Relaxed structures from a DFT study of gaseous SnCl2(NMe3); name: dichloro(trimethylamine)tin

They can include metastable forms and fragments. An ion may have rearranged or come apart. Learned potentials proposed many of the starting structures.

The neutral form of SnCl2(NMe3) (3 C, 2 Cl, 9 H, 1 N and 1 Sn atoms, singlet), relaxed in ωB97X-D3(BJ):
16
pbc="F F F"
Sn 0.344 2.055 1.072
Cl 2.254 2.298 -0.359
Cl 1.39 0.791 2.823
C -0.637 0.404 -1.37
N -0.157 0.022 -0.032
C 0.994 -0.892 -0.14
C -1.236 -0.599 0.754
H 0.18 0.892 -1.919
H -1.475 1.111 -1.274
H -0.98 -0.482 -1.932
H 0.695 -1.818 -0.664
H 1.8 -0.393 -0.693
H 1.357 -1.135 0.867
H -1.597 -1.521 0.266
H -2.076 0.106 0.848
H -0.857 -0.839 1.757

The cation of SnCl2(NMe3) (3 C, 2 Cl, 9 H, 1 N and 1 Sn atoms, charge +1, doublet), relaxed in ωB97X-D3(BJ):
16
pbc="F F F"
Sn 0.544 1.855 1.026
Cl 2.238 2.51 -0.363
Cl 1.317 0.927 2.968
C -0.648 0.413 -1.382
N -0.155 0.023 -0.032
C 0.995 -0.918 -0.155
C -1.247 -0.601 0.766
H 0.164 0.893 -1.944
H -1.493 1.108 -1.281
H -0.983 -0.487 -1.921
H 0.659 -1.826 -0.679
H 1.8 -0.441 -0.729
H 1.359 -1.186 0.846
H -1.591 -1.516 0.26
H -2.089 0.101 0.853
H -0.871 -0.856 1.766

The anion of SnCl2(NMe3) (3 C, 2 Cl, 9 H, 1 N and 1 Sn atoms, charge -1, doublet), relaxed in ωB97X-D3(BJ):
16
pbc="F F F"
Sn -2.165 3.235 -1.113
Cl -3.274 1.418 0.161
Cl -0.729 1.767 -2.516
C 0.385 0.553 1.168
N 0.604 -0.793 0.648
C 1.691 -0.794 -0.319
C -0.619 -1.317 0.045
H -0.446 0.543 1.89
H 0.127 1.283 0.376
H 1.295 0.901 1.686
H 1.872 -1.823 -0.674
H 2.616 -0.432 0.16
H 1.479 -0.152 -1.2
H -0.96 -0.718 -0.821
H -0.448 -2.357 -0.282
H -1.43 -1.314 0.789

The neutral form of SnCl(NMe3) (3 C, 1 Cl, 9 H, 1 N and 1 Sn atoms, doublet), relaxed in ωB97X-D3(BJ):
15
pbc="F F F"
Sn 2.129 1.151 -0.637
Cl 0.747 2.328 -2.237
C -0.379 -0.77 -1.074
N 0.175 -0.011 0.058
C -0.816 0.949 0.571
C 0.623 -0.917 1.124
H -1.271 -1.342 -0.761
H 0.384 -1.464 -1.454
H -0.648 -0.071 -1.876
H -1.085 1.648 -0.231
H -1.72 0.423 0.928
H -0.375 1.518 1.4
H 1.388 -1.6 0.726
H 1.065 -0.33 1.942
H -0.218 -1.512 1.522

The cation of SnCl(NMe3) (3 C, 1 Cl, 9 H, 1 N and 1 Sn atoms, charge +1, singlet), relaxed in ωB97X-D3(BJ):
15
pbc="F F F"
Sn -1.065 1.327 1.734
Cl 0.587 0.656 3.194
C -0.131 -1.324 0.388
N -0.154 0.113 0.02
C -1.024 0.331 -1.161
C 1.219 0.605 -0.252
H -1.15 -1.662 0.629
H 0.52 -1.47 1.259
H 0.247 -1.922 -0.457
H -0.637 -0.227 -2.029
H -1.053 1.401 -1.412
H -2.045 -0.017 -0.943
H 1.643 0.077 -1.122
H 1.853 0.429 0.626
H 1.19 1.682 -0.475

The anion of SnCl(NMe3) (3 C, 1 Cl, 9 H, 1 N and 1 Sn atoms, charge -1, triplet), relaxed in ωB97X-D3(BJ):
15
pbc="F F F"
Sn -2.708 3.279 -0.276
Cl -3.534 0.988 -0.932
C -0.546 -0.4 1.022
N 0.372 -0.789 -0.042
C 1.743 -0.788 0.423
C 0.21 0.075 -1.205
H -0.473 -1.119 1.855
H -0.332 0.618 1.414
H -1.578 -0.392 0.643
H 1.854 -1.481 1.274
H 2.417 -1.125 -0.382
H 2.085 0.22 0.756
H -0.839 0.071 -1.532
H 0.482 1.131 -0.988
H 0.847 -0.289 -2.029
